Relaxed surfaces of F5Ba2LaS (P4/nmm)

Miller indices refer to the conventional cell with roughly a = 4.2 Å, c = 19.4 Å. A slab's termination, or an adsorbate's site, needn't be the most stable one. Unless it was free, the lattice is the bulk crystal's, which may come from another functional.

A (102) slab (12 Ba, 30 F, 6 La and 6 S atoms), relaxed in r2SCAN:
54
Lattice="4.2352 0 0 0 21.2625 0 0 0 28.206" pbc="T T F"
F 3.176 7.099 7.693
F 1.059 1.806 8.481
F 1.059 4.752 8.713
La 1.059 7.173 8.837
Ba 3.176 3.199 9.052
F 3.176 19.289 9.121
Ba 1.059 20.684 9.711
S 1.059 9.66 9.919
F 1.059 15.514 9.866
F 3.176 0.922 10.347
Ba 3.176 16.944 10.443
S 3.176 6.555 10.847
F 1.059 18.412 11.111
Ba 1.059 13.178 11.191
F 3.176 11.822 11.444
F 3.176 3.643 11.618
F 3.176 14.699 11.839
La 3.176 9.517 11.954
F 1.059 21.195 12.301
La 1.059 5.149 12.584
F 1.059 10.785 12.746
Ba 3.176 1.372 12.996
F 3.176 17.467 13.059
F 1.059 2.883 13.587
S 1.059 7.792 13.602
F 1.059 13.721 13.795
Ba 1.059 18.913 13.751
F 3.176 20.368 14.411
Ba 3.176 15.176 14.455
S 3.176 5.035 14.604
F 3.176 9.943 14.619
F 1.059 16.622 15.147
Ba 1.059 11.454 15.21
F 3.176 2.042 15.46
La 3.176 7.678 15.622
F 3.176 12.894 15.905
La 1.059 3.31 16.252
F 1.059 19.39 16.367
F 1.059 9.184 16.588
F 1.059 1.004 16.762
Ba 3.176 20.911 17.015
F 3.176 15.677 17.095
S 1.059 6.272 17.359
Ba 1.059 17.145 17.763
F 1.059 11.905 17.859
S 3.176 3.166 18.287
F 3.176 18.575 18.34
Ba 3.176 13.405 18.495
F 1.059 14.8 19.085
Ba 1.059 9.628 19.154
La 3.176 5.653 19.369
F 3.176 8.074 19.493
F 3.176 11.02 19.724
F 1.059 5.727 20.513

A (101) slab (12 Ba, 30 F, 6 La and 6 S atoms), relaxed in r2SCAN:
54
Lattice="4.2352 0 0 0 19.9571 0 0 0 27.5822" pbc="T T F"
F 3.176 7.715 7.354
F 1.059 16.117 7.833
Ba 3.176 17.634 8.2
F 1.059 19.119 8.382
La 1.059 7.968 8.469
F 1.059 5.574 8.771
S 1.059 10.611 9.098
F 1.059 2.671 9.182
Ba 3.176 4.095 9.438
Ba 1.059 14.163 9.663
F 3.176 15.826 9.968
F 3.176 12.975 10.267
F 3.176 18.816 10.518
S 3.176 7.702 10.558
Ba 1.059 0.464 10.719
F 3.176 2.037 11.11
La 3.176 10.799 11.153
F 1.059 12.188 11.69
F 3.176 4.988 11.878
F 1.059 15.298 12.075
Ba 3.176 16.867 12.428
La 1.059 6.642 12.523
F 1.059 18.442 12.671
S 1.059 9.423 13.051
F 1.059 1.443 13.269
Ba 3.176 2.976 13.632
F 3.176 11.747 13.659
F 1.059 4.615 13.923
Ba 1.059 13.386 13.95
F 3.176 14.919 14.313
S 3.176 6.939 14.531
F 3.176 17.877 14.911
La 3.176 9.72 15.059
Ba 1.059 19.452 15.155
F 3.176 1.064 15.507
F 1.059 11.374 15.704
F 3.176 4.174 15.892
La 1.059 5.563 16.429
F 1.059 14.325 16.472
Ba 3.176 15.898 16.863
S 1.059 8.66 17.024
F 1.059 17.503 17.064
F 1.059 3.387 17.315
F 1.059 0.536 17.614
Ba 3.176 2.199 17.92
Ba 1.059 12.267 18.144
F 3.176 13.691 18.4
S 3.176 5.751 18.485
F 3.176 10.788 18.811
La 3.176 8.394 19.113
F 3.176 17.2 19.2
Ba 1.059 18.686 19.382
F 3.176 0.245 19.749
F 1.059 8.647 20.228

A (103) slab (12 Ba, 30 F, 6 La and 6 S atoms), relaxed in r2SCAN with the first 18 atoms held:
54
Lattice="4.2352 0 0 0 23.2762 0 0 0 25.8089" pbc="T T F"
S 3.176 3.252 11.449
F 3.176 0.135 11.946
F 1.059 11.927 12.046
F 3.176 15.763 12.017
F 1.059 19.599 11.989
F 3.176 8.114 12.089
La 1.059 1.459 12.808
Ba 1.059 9.43 12.946
Ba 3.176 13.267 12.919
Ba 1.059 17.102 12.89
Ba 3.176 20.94 12.863
La 3.176 5.634 13.001
F 1.059 22.255 13.72
F 3.176 10.771 13.82
F 1.059 14.607 13.792
F 3.176 18.443 13.763
F 1.059 6.958 13.863
S 1.059 3.842 14.36
S 3.176 5.594 8.113
F 3.176 2.509 8.404
F 3.176 18.18 8.502
F 1.059 22.002 8.466
F 1.059 14.302 8.55
F 3.176 10.21 8.783
Ba 3.176 0.088 9.268
La 1.059 3.842 9.261
Ba 3.176 15.668 9.334
Ba 1.059 19.532 9.295
Ba 1.059 11.756 9.37
La 3.176 7.807 9.663
F 1.059 1.268 10.235
F 1.059 9.171 10.182
F 3.176 13.069 10.235
F 1.059 16.973 10.245
F 3.176 20.807 10.248
S 1.059 6.17 10.912
S 3.176 0.924 14.897
F 3.176 5.825 15.574
F 1.059 9.563 15.561
F 3.176 13.397 15.564
F 1.059 17.301 15.574
F 3.176 21.198 15.627
La 1.059 22.562 16.146
Ba 3.176 18.614 16.439
La 3.176 3.251 16.548
Ba 1.059 7.005 16.541
Ba 3.176 10.838 16.514
Ba 1.059 14.701 16.475
F 1.059 20.159 17.026
F 3.176 8.367 17.343
F 1.059 12.189 17.307
F 3.176 16.067 17.259
F 1.059 4.584 17.405
S 1.059 1.5 17.696

A (100) slab (12 Ba, 30 F, 6 La and 6 S atoms), relaxed in r2SCAN:
54
Lattice="4.2352 0 0 0 19.5025 0 0 0 26.388" pbc="T T F"
F 3.176 11.732 7.06
F 3.176 3.325 7.717
F 3.176 16.369 7.732
F 3.176 19.367 7.729
Ba 1.059 17.897 7.814
Ba 1.059 4.874 7.926
S 1.059 8.501 8.086
La 1.059 11.206 8.079
F 3.176 6.015 8.592
F 1.059 13.426 9.049
Ba 3.176 1.611 9.747
Ba 3.176 14.775 9.806
F 1.059 3.194 9.916
F 1.059 16.377 9.906
F 1.059 19.475 9.866
La 3.176 7.855 10.038
F 1.059 6.294 10.211
S 3.176 10.937 10.161
F 3.176 16.34 11.983
F 3.176 0.049 12.055
F 3.176 3.083 12.107
F 3.176 13.286 12.053
Ba 1.059 17.967 12.101
Ba 1.059 4.664 12.181
F 3.176 6.312 12.246
S 1.059 8.711 12.192
La 1.059 11.556 12.296
La 3.176 7.947 14.092
F 1.059 13.191 14.142
S 3.176 10.792 14.196
Ba 3.176 14.838 14.207
Ba 3.176 1.535 14.287
F 1.059 6.216 14.335
F 1.059 16.42 14.281
F 1.059 19.453 14.333
F 1.059 3.162 14.405
S 1.059 8.566 16.227
F 3.176 13.208 16.177
La 1.059 11.647 16.35
F 3.176 0.028 16.522
F 3.176 3.125 16.482
F 3.176 16.309 16.472
Ba 1.059 4.727 16.582
Ba 1.059 17.891 16.641
F 3.176 6.077 17.339
F 1.059 13.487 17.796
La 3.176 8.297 18.309
S 3.176 11.002 18.302
Ba 3.176 14.629 18.462
Ba 3.176 1.605 18.574
F 1.059 0.135 18.659
F 1.059 3.134 18.656
F 1.059 16.177 18.671
F 1.059 7.771 19.328
